Relaxed structures from a DFT study of an O vacancy holding one H in amorphous In2O3

They can include metastable forms and reference structures, such as a clean host or a free molecule. Learned potentials proposed many of the starting structures, and made any amorphous part.

A periodic cell (HIn72O107, charge +1), relaxed in r2SCAN:
180
Lattice="13.5484 0 0 0 13.5484 0 0 0 13.5484" pbc="T T T"
In 0.477 2.538 0.062
O 5.254 4.717 0.116
In 9.618 6.319 0.232
In 3.865 11.29 0.337
In 12.852 6.615 0.623
O 10.961 10.842 0.558
In 11.322 3.667 0.689
O 0.781 11.353 0.727
O 9.779 8.296 0.939
O 1.049 0.723 0.951
O 12.845 8.709 1.034
O 2.777 9.508 1.147
O 3.171 6.379 1.238
In 12.449 12.175 1.19
In 9.1 10.295 1.314
O 5.715 11.008 1.341
In 6.812 5.464 1.377
In 4.439 8.149 1.351
O 4.46 2.283 1.49
In 9.398 0.633 1.586
O 11.205 5.637 1.581
In 2.968 0.672 1.704
In 3.807 4.415 1.726
O 8.268 12.407 1.676
O 13.13 3.083 1.948
O 6.359 7.444 1.869
O 0.635 6.018 2.046
O 10.384 2.483 2.149
O 8.693 5.101 2.111
O 3.123 12.169 2.221
O 11.284 13.466 2.382
O 7.797 1.851 2.534
In 1.66 10.747 2.671
O 5.572 4.604 2.948
In 12.264 9.232 2.989
O 13.171 11.292 3.035
In 5.84 1.895 3.085
O 2.349 3.854 3.069
In 1.873 7.235 3.096
In 6.746 11.826 3.055
In 12.117 1.726 3.241
O 8.105 10.029 3.174
O 5.478 13.453 3.235
In 8.942 3.327 3.417
In 0.366 4.454 3.37
O 3.729 8.02 3.395
In 10.318 5.955 3.523
In 7.253 8.172 3.537
O 0.776 8.951 3.64
O 2.892 0.902 3.816
O 11.767 7.401 3.904
O 10.916 10.428 4.025
In 3.822 12.558 4.245
O 5.394 10.866 4.367
O 8.648 6.924 4.455
O 12.634 3.378 4.559
O 2.674 10.76 4.635
In 3.042 2.81 4.689
In 12.155 12.113 4.684
O 12.822 0.53 4.789
O 0.975 6.155 4.834
O 5.149 2.59 4.895
O 7.65 4.307 4.934
H 8.107 5.185 4.879
O 9.913 2.171 5.01
In 5.654 5.384 4.98
O 5.936 7.512 5.034
In 9.207 10.794 5.043
O 7.825 12.439 4.972
In 4.356 9.115 5.062
O 3.78 4.805 5.63
In 12.606 6.902 5.717
In 1.107 9.678 5.657
In 9.12 0.446 5.91
In 11.193 3.708 5.995
O 0.075 11.416 6.004
O 10.45 12.343 6.004
O 7.885 9.645 6.127
O 1.627 2.662 6.178
In 6.151 11.486 6.212
In 2.514 6.242 6.329
O 2.658 8.325 6.289
O 4.664 13.096 6.268
In 8.267 7.516 6.446
In 0.021 1.275 6.546
O 13.086 8.647 6.633
In 5.471 1.599 6.66
O 7.523 1.455 6.895
O 12.211 5.374 7.044
O 7.049 5.804 6.986
O 10.325 7.454 7.031
O 5.025 9.823 6.956
In 7.775 3.758 7.1
O 12.289 2.673 7.523
O 9.735 4.018 7.578
O 1.47 0.282 7.83
O 5.888 3.44 7.755
In 2.614 3.152 7.927
O 1.713 5.177 7.895
O 7.144 12.035 7.923
In 11.499 9.031 8.033
In 0.478 11.858 7.978
In 3.403 13.107 7.967
O 12.576 13.433 8.04
O 9.687 0.559 8.109
O 4.009 1.608 8.123
In 3.539 8.953 8.223
O 9.893 10.443 8.209
O 2.437 11.034 8.154
O 4.194 6.851 8.289
In 7.82 10.093 8.274
In 10.848 12.319 8.319
O 7.78 7.99 8.448
In 10.579 5.966 8.535
In 13.383 4.412 8.616
In 6.2 6.455 8.827
In 7.724 0.25 8.863
O 12.528 10.678 8.87
In 10.614 2.418 9.007
O 1.069 2.801 9.368
O 11.903 7.493 9.397
O 1.845 8.075 9.452
In 0.275 0.866 9.742
O 3.49 4.006 9.658
O 11.527 4.375 9.661
In 2.677 6.111 9.655
In 5.411 3.058 9.756
O 4.247 9.724 9.994
O 3.705 12.904 9.982
O 6.319 1.193 10.074
O 9.182 6.06 10.139
O 11.917 1.464 10.302
O 8.919 2.629 10.254
O 7.548 10.005 10.35
In 2.748 11.1 10.312
O 0.811 12.352 10.304
O 6.362 4.871 10.379
O 0.442 5.607 10.426
In 0.09 7.755 10.535
In 8.529 7.997 10.541
O 10.81 12.284 10.597
O 6.418 7.56 10.681
O 8.122 12.943 10.749
In 12.619 11.312 10.913
In 2.461 2.957 11.201
In 9.103 11.175 11.247
In 8.377 4.47 11.347
O 10.037 9.258 11.283
In 5.722 9.528 11.403
In 4.87 0.046 11.486
In 11.978 5.146 11.504
O 4.393 2.208 11.575
O 3.517 5.995 11.551
In 8.035 1.271 11.716
O 1.189 1.361 11.701
O 13.062 9.496 11.762
In 11.273 0.552 12.009
In 5.551 6.264 12.092
O 5.289 11.489 12.168
O 2.317 10.911 12.288
O 11.469 6.952 12.55
O 7.456 3.058 12.63
O 10.181 4.535 12.614
O 12.732 12.698 12.624
O 0.885 7.43 12.686
In 1.35 12.978 12.757
O 7.687 6.022 12.929
O 5.056 8.22 12.925
O 6.341 0.54 12.981
In 2.093 5.81 13.026
In 11.242 9.031 13
O 8.151 10.629 13.025
O 9.488 0.518 13.061
O 12.049 2.05 13.188
O 2.265 3.718 13.206
O 13.151 4.67 13.159
O 3.445 13.342 13.238
In 5.568 2.61 13.256
In 1.067 9.471 13.325
In 6.861 12.133 13.517

A periodic cell (HIn72O107, charge +1), relaxed in HSE06:
180
Lattice="13.5484 0 0 0 13.5484 0 0 0 13.5484" pbc="T T T"
In 0.47 2.561 0.052
O 5.259 4.722 0.138
In 9.616 6.309 0.254
In 3.855 11.296 0.335
In 12.852 6.606 0.639
O 10.952 10.807 0.575
In 11.319 3.671 0.701
O 0.762 11.347 0.738
O 1.09 0.768 0.922
O 9.737 8.297 0.889
O 12.833 8.695 1.051
O 2.778 9.523 1.122
O 3.151 6.359 1.226
In 12.424 12.138 1.195
In 4.409 8.128 1.343
In 9.074 10.286 1.281
O 5.704 11.045 1.34
In 6.81 5.496 1.392
O 4.485 2.292 1.496
In 9.39 0.641 1.567
O 11.19 5.641 1.597
In 2.981 0.672 1.698
O 8.257 12.421 1.673
In 3.834 4.437 1.766
O 13.121 3.062 1.948
O 6.336 7.467 1.884
O 10.375 2.485 2.149
O 8.675 5.104 2.129
O 0.6 6.019 2.097
O 3.103 12.17 2.217
O 11.287 13.492 2.313
O 7.792 1.861 2.541
In 1.646 10.749 2.667
O 5.563 4.678 2.962
In 12.258 9.22 3.007
O 13.159 11.29 3.045
In 5.844 1.843 3.086
O 2.356 3.852 3.073
In 1.839 7.229 3.126
In 6.755 11.808 3.058
In 12.104 1.713 3.241
O 8.116 10.022 3.154
O 5.482 13.42 3.24
In 8.94 3.328 3.425
In 0.363 4.421 3.367
O 3.682 8.025 3.38
In 7.26 8.174 3.542
In 10.326 5.924 3.568
O 0.767 8.956 3.644
O 2.916 0.894 3.797
O 11.749 7.402 3.932
O 10.94 10.409 4.077
In 3.823 12.542 4.234
O 5.4 10.852 4.369
O 8.644 6.94 4.467
O 12.654 3.342 4.566
O 2.669 10.752 4.616
In 3.045 2.793 4.681
In 12.178 12.083 4.729
O 12.805 0.512 4.789
O 5.136 2.553 4.873
O 7.626 4.32 4.94
H 8.093 5.186 4.879
O 0.965 6.15 4.853
O 9.893 2.166 5.017
In 5.65 5.429 4.973
O 5.91 7.533 5
In 4.337 9.111 5.047
In 9.211 10.8 5.036
O 7.824 12.419 4.973
O 3.793 4.829 5.614
In 12.6 6.897 5.728
In 1.114 9.66 5.655
In 9.122 0.44 5.916
In 11.189 3.722 5.978
O 0.107 11.396 6.02
O 10.444 12.347 5.996
O 7.926 9.634 6.135
O 1.644 2.64 6.169
In 6.131 11.47 6.217
In 2.5 6.224 6.325
O 2.653 8.306 6.295
O 4.655 13.08 6.267
In 0.004 1.284 6.536
In 8.308 7.516 6.462
In 5.481 1.6 6.647
O 13.085 8.64 6.625
O 7.516 1.424 6.888
O 4.986 9.819 6.934
O 7.066 5.828 7
In 7.782 3.782 7.092
O 12.221 5.374 7.058
O 10.337 7.453 7.075
O 12.277 2.677 7.511
O 9.736 4.015 7.578
O 1.458 0.29 7.825
O 5.922 3.418 7.757
In 2.594 3.125 7.932
O 1.73 5.16 7.9
O 7.141 12.011 7.912
In 11.528 9.033 8.047
In 0.483 11.859 7.988
In 3.389 13.119 7.956
O 12.576 13.419 8.015
O 9.677 0.55 8.113
O 4.003 1.608 8.071
In 3.539 8.95 8.232
O 9.929 10.452 8.218
O 2.44 11.052 8.178
O 4.224 6.866 8.321
In 7.869 10.102 8.271
In 10.853 12.333 8.343
O 7.791 8.008 8.453
In 13.386 4.421 8.63
In 10.599 5.968 8.56
In 7.709 0.232 8.844
In 6.222 6.478 8.836
O 12.549 10.675 8.879
In 10.613 2.422 9.004
O 1.053 2.796 9.358
O 11.926 7.503 9.407
O 1.849 8.035 9.444
In 2.707 6.098 9.644
In 0.264 0.86 9.732
O 3.488 3.972 9.655
O 11.539 4.378 9.678
In 5.429 3.073 9.755
O 4.218 9.719 10.012
O 3.738 12.914 9.964
O 6.327 1.205 10.053
O 9.189 6.072 10.147
O 11.897 1.416 10.274
O 8.947 2.651 10.269
O 7.545 10.015 10.34
In 2.764 11.135 10.32
O 0.799 12.358 10.283
O 6.372 4.885 10.368
O 0.437 5.602 10.436
In 0.111 7.741 10.542
In 8.534 8.008 10.537
O 10.822 12.256 10.61
O 6.441 7.57 10.696
O 8.151 12.962 10.721
In 12.633 11.308 10.917
In 2.464 2.923 11.186
In 9.094 11.182 11.237
O 10.012 9.26 11.304
In 8.388 4.477 11.351
In 5.713 9.529 11.393
In 4.87 0.054 11.486
In 11.975 5.143 11.526
O 3.551 6.003 11.531
O 4.402 2.207 11.575
O 1.193 1.339 11.673
In 8.041 1.279 11.689
O 13.06 9.491 11.768
In 11.29 0.562 12.019
In 5.575 6.271 12.098
O 5.276 11.483 12.169
O 2.284 10.944 12.282
O 7.431 3.054 12.584
O 10.175 4.548 12.631
O 11.481 6.946 12.566
O 12.731 12.699 12.636
O 0.901 7.431 12.7
In 1.343 12.993 12.774
O 7.684 6.011 12.948
O 5.067 8.216 12.93
O 6.345 0.542 12.956
O 9.5 0.567 13.047
In 2.129 5.823 12.991
In 11.234 9.012 12.998
O 8.146 10.683 13.016
O 12.06 2.106 13.133
O 2.22 3.736 13.132
O 13.123 4.682 13.186
O 3.449 13.338 13.241
In 5.568 2.624 13.251
In 1.055 9.479 13.325
In 6.838 12.149 13.525

A periodic cell (HIn72O107, charge +1), relaxed in r2SCAN:
180
Lattice="13.5484 0 0 0 13.5484 0 0 0 13.5484" pbc="T T T"
In 0.433 2.507 0.077
O 5.273 4.756 0.141
In 3.909 11.312 0.335
In 12.881 6.542 0.515
In 11.281 3.664 0.674
O 0.756 11.312 0.715
O 0.981 0.645 0.933
O 12.932 8.621 0.987
O 11.14 10.643 1.002
O 9.775 8.155 1.126
O 2.814 9.535 1.1
O 3.201 6.388 1.237
In 12.522 12.348 1.249
O 5.756 11.051 1.35
In 6.832 5.568 1.415
O 11.142 5.685 1.404
In 4.439 8.159 1.356
In 9.122 10.32 1.386
O 4.4 2.299 1.492
In 9.326 0.711 1.563
In 2.91 0.674 1.693
O 8.28 12.441 1.693
In 3.815 4.44 1.78
O 0.673 5.966 1.925
O 6.37 7.548 1.902
O 13.081 3.033 1.998
O 10.214 2.603 2.091
O 3.153 12.182 2.21
O 8.674 5.177 2.256
O 7.689 1.928 2.384
O 11.215 13.546 2.381
In 1.679 10.774 2.637
In 12.241 9.413 2.848
O 5.594 4.618 2.932
In 10.013 6.755 2.87
In 1.769 7.267 3.039
In 5.798 1.91 3.084
O 2.282 3.88 3.062
O 13.227 11.459 3.071
In 6.777 11.867 3.092
O 8.146 10.087 3.207
In 11.838 1.85 3.32
In 0.274 4.49 3.33
O 5.491 13.463 3.318
In 8.772 3.383 3.442
O 3.603 8.079 3.353
O 0.722 9.024 3.555
O 11.746 7.479 3.721
In 7.064 8.376 3.653
O 2.834 0.892 3.8
O 11.005 10.45 4.163
O 12.062 3.897 4.279
O 5.434 10.784 4.343
In 3.816 12.567 4.254
O 8.666 7.243 4.352
O 2.66 10.773 4.62
In 2.989 2.817 4.662
In 12.171 12.214 4.715
O 12.769 0.696 4.815
O 10.006 2.015 4.75
O 0.851 6.163 4.75
O 5.055 2.577 4.868
O 7.579 4.056 4.994
In 5.758 5.314 4.994
O 5.775 7.493 4.973
O 7.843 12.385 5.016
In 4.267 9.1 5.056
In 9.244 10.794 5.103
O 3.779 4.814 5.609
In 12.363 6.924 5.617
In 1.058 9.694 5.59
In 9.156 0.516 5.982
O 0.094 11.476 6.03
O 10.485 12.402 6.039
In 11.268 3.514 6.09
O 7.895 9.58 6.125
O 1.579 2.69 6.153
In 2.425 6.217 6.21
In 6.142 11.454 6.212
O 4.649 13.066 6.246
O 2.581 8.304 6.269
In 8.381 7.451 6.404
O 13.106 8.606 6.538
In 0.123 1.178 6.583
In 5.535 1.652 6.612
O 10.47 7.567 6.84
O 7.41 1.022 6.949
O 6.903 5.92 6.867
O 4.966 9.795 6.929
O 12.095 5.344 6.979
In 7.899 3.995 7.058
O 9.688 3.048 7.298
O 12.479 2.629 7.546
H 9.13 5.434 7.68
O 6.095 3.39 7.761
O 1.54 0.27 7.875
In 2.612 3.174 7.899
O 1.689 5.19 7.855
In 11.567 9.095 7.91
O 6.974 11.834 8.049
In 0.535 11.857 8.011
In 3.487 13.131 7.976
O 4.049 1.663 8.065
O 12.623 13.431 8.101
O 9.648 0.408 8.229
In 3.5 8.943 8.204
O 9.911 10.422 8.185
O 2.464 11.034 8.191
O 4.205 6.883 8.315
In 7.847 9.989 8.267
In 10.883 12.286 8.317
O 7.95 7.886 8.466
In 13.354 4.402 8.556
In 10.581 6.109 8.553
In 6.201 6.497 8.792
In 7.637 0.08 8.869
O 12.558 10.692 8.864
In 10.576 2.282 9.037
O 11.875 7.594 9.337
O 1.107 2.819 9.391
O 11.429 4.351 9.524
O 1.817 8.044 9.451
O 3.522 4.015 9.612
In 2.694 6.107 9.606
In 5.441 3.043 9.713
In 0.291 0.894 9.772
O 4.248 9.694 9.986
O 3.715 12.937 9.996
O 6.31 1.162 10.094
O 8.934 2.602 10.309
O 6.401 4.883 10.328
In 2.801 11.112 10.32
O 11.939 1.5 10.361
O 0.308 5.586 10.362
O 9.369 6.124 10.416
O 7.601 9.939 10.378
O 0.821 12.375 10.37
In 0.055 7.729 10.521
In 8.554 7.999 10.606
O 10.813 12.268 10.607
O 6.43 7.553 10.665
O 8.041 12.876 10.809
In 12.627 11.306 10.914
In 2.472 2.975 11.194
In 8.363 4.427 11.296
In 9.111 11.167 11.254
In 11.94 5.048 11.404
In 5.713 9.508 11.394
In 4.874 0.074 11.511
O 3.531 5.951 11.51
O 10.059 9.269 11.458
O 4.406 2.248 11.578
In 7.995 1.257 11.699
O 1.183 1.371 11.729
O 13.088 9.494 11.757
In 11.24 0.536 12.024
In 5.559 6.244 12.07
O 5.324 11.479 12.168
O 2.341 10.916 12.282
O 11.524 6.973 12.436
O 10.181 4.455 12.539
O 7.43 3.064 12.604
O 0.925 7.39 12.621
O 12.672 12.652 12.657
In 1.341 12.945 12.715
O 5.058 8.191 12.913
O 9.439 0.47 13.043
O 6.323 0.552 13.016
In 2.173 5.817 13.038
O 7.684 6.037 12.957
O 13.06 4.569 13.104
In 11.351 9.056 13.076
O 8.255 10.656 13.092
O 2.212 3.722 13.189
O 3.428 13.35 13.23
O 11.999 1.955 13.293
In 5.565 2.64 13.287
In 1.118 9.446 13.295
In 9.684 6.346 13.434
In 6.907 12.147 13.516

A periodic cell (HIn72O107, charge +1), relaxed in HSE06:
180
Lattice="13.5484 0 0 0 13.5484 0 0 0 13.5484" pbc="T T T"
In 0.426 2.537 0.065
O 5.284 4.763 0.153
In 3.892 11.32 0.333
In 12.878 6.543 0.534
In 11.272 3.669 0.689
O 0.736 11.312 0.725
O 1.027 0.706 0.904
O 12.914 8.622 0.996
O 11.107 10.624 0.976
O 9.748 8.143 1.145
O 2.808 9.547 1.078
O 3.176 6.366 1.211
In 12.475 12.29 1.246
In 4.402 8.137 1.343
O 5.732 11.077 1.347
In 6.836 5.593 1.427
O 11.126 5.69 1.419
In 9.098 10.305 1.361
O 4.422 2.313 1.491
In 9.313 0.713 1.551
In 2.923 0.678 1.685
O 8.264 12.448 1.692
In 3.843 4.467 1.814
O 6.337 7.561 1.904
O 13.064 3.027 1.991
O 0.631 5.986 1.98
O 10.205 2.605 2.105
O 3.123 12.186 2.205
O 11.216 0.024 2.312
O 8.656 5.178 2.297
O 7.682 1.913 2.412
In 1.659 10.777 2.633
O 5.591 4.692 2.944
In 9.997 6.759 2.879
In 12.235 9.386 2.87
In 5.788 1.843 3.075
O 2.296 3.883 3.067
In 1.738 7.264 3.077
O 13.201 11.444 3.072
In 6.775 11.838 3.091
O 8.141 10.07 3.183
In 11.83 1.83 3.324
In 0.28 4.463 3.325
O 3.567 8.073 3.337
O 5.485 13.418 3.313
In 8.751 3.371 3.454
In 7.064 8.364 3.643
O 0.711 9.027 3.565
O 2.871 0.896 3.778
O 11.719 7.471 3.757
O 11.003 10.441 4.16
In 3.808 12.553 4.244
O 12.13 3.809 4.321
O 5.446 10.754 4.347
O 8.664 7.261 4.367
O 2.654 10.762 4.597
In 3.008 2.811 4.655
O 12.756 0.661 4.816
O 9.986 2.01 4.774
O 5.064 2.545 4.845
O 0.846 6.153 4.771
In 12.188 12.174 4.753
O 5.758 7.506 4.945
O 7.575 4.082 5
In 5.764 5.351 4.994
In 4.257 9.088 5.041
O 7.839 12.353 4.999
In 9.239 10.784 5.077
O 3.796 4.827 5.597
In 12.358 6.939 5.646
In 1.073 9.677 5.594
In 9.15 0.478 5.966
O 0.125 11.454 6.035
O 10.476 12.377 6.033
O 1.609 2.662 6.143
In 11.282 3.512 6.112
O 7.94 9.577 6.148
In 2.414 6.193 6.206
In 6.123 11.44 6.215
O 4.63 13.037 6.236
O 2.583 8.279 6.269
In 8.416 7.464 6.423
O 13.106 8.617 6.541
In 0.12 1.181 6.569
In 5.558 1.665 6.602
O 7.395 0.951 6.917
O 6.915 5.95 6.876
O 10.491 7.584 6.872
O 4.928 9.795 6.909
In 7.913 4.042 7.047
O 12.102 5.348 6.989
O 9.702 3.117 7.327
O 12.503 2.634 7.546
H 9.143 5.495 7.66
O 6.154 3.358 7.771
O 1.532 0.273 7.864
In 2.598 3.144 7.903
O 1.709 5.17 7.863
In 11.588 9.103 7.941
O 4.052 1.662 8.01
O 6.983 11.816 8.032
In 0.538 11.858 8.014
In 3.476 13.142 7.958
O 12.624 13.417 8.07
O 9.642 0.417 8.209
In 3.505 8.944 8.211
O 9.944 10.434 8.237
O 2.46 11.043 8.213
O 4.248 6.904 8.342
In 7.896 10.007 8.273
In 10.884 12.306 8.344
O 7.955 7.91 8.476
In 13.359 4.405 8.576
In 10.601 6.11 8.575
In 7.627 0.067 8.85
In 6.232 6.521 8.807
O 12.58 10.695 8.874
In 10.555 2.293 9.047
O 1.104 2.809 9.387
O 11.895 7.598 9.353
O 1.829 7.994 9.437
O 11.44 4.354 9.544
O 3.532 3.98 9.604
In 2.748 6.091 9.586
In 5.468 3.055 9.713
In 0.275 0.889 9.758
O 4.218 9.69 10.007
O 3.752 12.94 9.971
O 6.317 1.167 10.078
O 11.908 1.436 10.322
O 8.945 2.619 10.328
O 6.414 4.894 10.322
In 2.814 11.146 10.327
O 0.283 5.579 10.377
O 9.356 6.131 10.409
O 7.597 9.946 10.378
O 0.81 12.388 10.351
In 0.084 7.713 10.52
In 8.554 8.008 10.608
O 10.823 12.238 10.629
O 6.448 7.559 10.685
O 8.081 12.896 10.774
In 12.646 11.312 10.917
In 2.475 2.939 11.175
In 8.371 4.435 11.307
In 9.103 11.169 11.255
In 11.939 5.054 11.426
In 5.702 9.508 11.388
In 4.876 0.079 11.506
O 3.559 5.959 11.49
O 10.018 9.26 11.5
O 4.412 2.243 11.575
In 7.995 1.259 11.682
O 1.181 1.354 11.698
O 13.085 9.494 11.756
In 11.252 0.544 12.035
In 5.574 6.254 12.082
O 5.31 11.473 12.169
O 2.304 10.949 12.274
O 11.515 6.975 12.462
O 7.407 3.06 12.571
O 10.178 4.475 12.553
O 0.93 7.397 12.632
O 12.673 12.663 12.67
In 1.333 12.971 12.731
O 5.061 8.19 12.916
O 6.326 0.549 12.994
O 9.45 0.522 13.035
In 2.191 5.823 12.994
O 7.693 6.035 12.98
O 2.169 3.739 13.111
O 13.042 4.602 13.131
In 11.355 9.046 13.067
O 8.241 10.699 13.089
O 12.01 2.031 13.213
O 3.433 13.346 13.227
In 5.559 2.656 13.276
In 1.106 9.46 13.293
In 9.687 6.352 13.449
In 6.878 12.156 13.53

A periodic cell (HIn72O107, charge +1), relaxed in r2SCAN:
180
Lattice="13.5484 0 0 0 13.5484 0 0 0 13.5484" pbc="T T T"
In 0.505 2.566 0.108
O 5.236 4.693 0.051
In 9.617 6.345 0.276
In 3.854 11.279 0.341
O 10.944 10.898 0.454
In 12.838 6.668 0.682
O 0.769 11.37 0.734
In 11.276 3.681 0.772
O 1.066 0.744 0.948
O 9.76 8.326 0.967
O 12.803 8.747 1.088
O 3.109 6.344 1.245
O 2.76 9.494 1.156
In 12.433 12.16 1.216
In 6.817 5.366 1.298
In 4.413 8.109 1.311
In 9.133 10.362 1.318
O 5.705 10.999 1.335
O 4.454 2.245 1.46
In 9.353 0.674 1.603
In 3.77 4.352 1.639
O 11.201 5.658 1.639
O 8.253 12.436 1.649
In 2.984 0.654 1.72
O 6.325 7.347 1.784
O 13.046 3.05 1.955
O 10.327 2.527 2.198
O 8.668 5.199 2.177
O 0.555 6.079 2.174
O 3.121 12.147 2.221
O 11.263 13.497 2.357
O 7.787 1.892 2.494
In 1.659 10.733 2.685
O 5.586 4.456 2.848
O 2.325 3.77 3
In 6.719 11.875 3.037
In 5.851 1.971 3.09
In 1.958 7.195 3.127
In 12.29 9.156 3.096
O 8.07 10.072 3.128
O 13.168 11.252 3.059
O 5.442 13.505 3.18
In 0.374 4.404 3.338
In 7.376 8.114 3.314
In 11.994 1.743 3.356
O 3.805 8.019 3.378
In 8.869 3.374 3.501
In 10.298 5.959 3.636
O 0.816 8.901 3.691
O 2.791 0.854 3.826
O 10.894 10.421 3.981
O 11.831 7.339 4.091
In 3.825 12.583 4.254
O 5.385 10.921 4.37
O 8.893 7.332 4.455
O 12.693 3.382 4.615
O 2.685 10.762 4.637
In 2.995 2.779 4.671
In 12.152 12.09 4.704
O 12.817 0.508 4.806
O 5.038 2.472 4.898
In 5.819 5.247 4.889
O 1.224 6.059 4.869
O 6.098 7.475 4.924
O 7.833 12.464 4.938
O 10.026 2.109 4.971
O 7.507 3.977 4.951
In 4.402 9.134 5.019
In 9.178 10.783 4.991
O 3.902 4.796 5.526
In 13.011 6.809 5.708
In 1.156 9.693 5.686
In 9.139 0.435 5.907
In 11.17 3.779 5.969
O 0.055 11.382 6.029
O 10.441 12.306 6.008
O 1.624 2.67 6.196
H 10.457 7.388 6.16
O 7.82 9.762 6.154
In 6.178 11.479 6.221
In 7.88 7.588 6.314
O 2.694 8.316 6.271
O 4.678 13.086 6.286
In 2.785 6.22 6.415
In -0.001 1.31 6.546
O 13.1 8.625 6.627
In 5.496 1.602 6.67
O 7.538 1.391 6.917
O 5.04 9.773 6.926
In 7.794 3.752 7.005
O 6.982 5.774 6.958
O 10.101 7.55 7.049
O 12.167 5.475 7.057
O 12.282 2.738 7.51
O 9.741 4.04 7.593
O 1.484 0.316 7.849
O 5.943 3.413 7.781
O 1.713 5.181 7.87
In 2.597 3.124 7.955
In 11.571 9.089 8.037
In 0.49 11.895 7.979
O 7.136 12.019 7.96
In 3.418 13.118 7.97
O 12.585 13.453 8.006
O 9.708 0.567 8.119
O 2.433 11.038 8.143
O 4.03 1.614 8.15
In 3.527 8.961 8.203
O 9.938 10.435 8.232
O 4.155 6.814 8.256
In 7.865 10.095 8.293
In 10.864 12.339 8.345
O 7.7 7.989 8.4
In 13.369 4.435 8.606
In 10.559 5.952 8.571
In 6.188 6.39 8.826
In 7.739 0.235 8.868
O 12.57 10.713 8.902
In 10.617 2.435 9.002
O 11.861 7.515 9.35
O 1.05 2.836 9.389
O 1.801 8.081 9.446
In 5.412 3.028 9.747
O 3.489 4.006 9.664
O 11.536 4.387 9.709
In 2.613 6.112 9.667
In 0.305 0.887 9.751
O 4.217 9.707 9.981
O 3.714 12.883 9.978
O 6.349 1.18 10.094
O 9.111 6.053 10.09
O 11.918 1.417 10.249
O 8.963 2.645 10.304
In 2.732 11.096 10.313
O 0.822 12.378 10.327
O 6.335 4.852 10.402
O 0.418 5.632 10.419
O 7.544 9.986 10.361
In 8.477 7.982 10.535
In 0.043 7.77 10.56
O 10.811 12.288 10.607
O 6.367 7.536 10.659
O 8.144 12.931 10.768
In 12.623 11.366 10.956
In 2.495 2.966 11.232
O 10.006 9.212 11.287
In 9.122 11.157 11.261
In 8.382 4.471 11.373
In 5.697 9.512 11.382
In 4.884 0.024 11.476
O 4.409 2.183 11.565
In 12.044 5.049 11.595
O 3.428 5.962 11.568
In 8.059 1.268 11.722
O 1.209 1.383 11.706
O 13.024 9.525 11.771
In 11.32 0.661 12.036
In 5.486 6.235 12.061
O 5.276 11.463 12.154
O 2.305 10.913 12.292
O 11.493 6.941 12.568
O 7.473 3.053 12.668
O 10.2 4.566 12.668
O 0.87 7.489 12.692
O 12.737 12.786 12.658
In 1.363 13.002 12.767
O 7.712 6.016 12.903
O 5.014 8.197 12.89
O 6.362 0.516 12.964
O 12.105 2.369 12.951
In 1.968 5.775 13.025
In 11.22 9.026 13.001
O 8.155 10.618 13.03
O 9.555 0.637 13.084
O 13.38 4.816 13.198
O 3.458 13.329 13.234
In 5.58 2.564 13.252
O 2.333 3.682 13.27
In 1.048 9.493 13.335
In 6.846 12.104 13.501
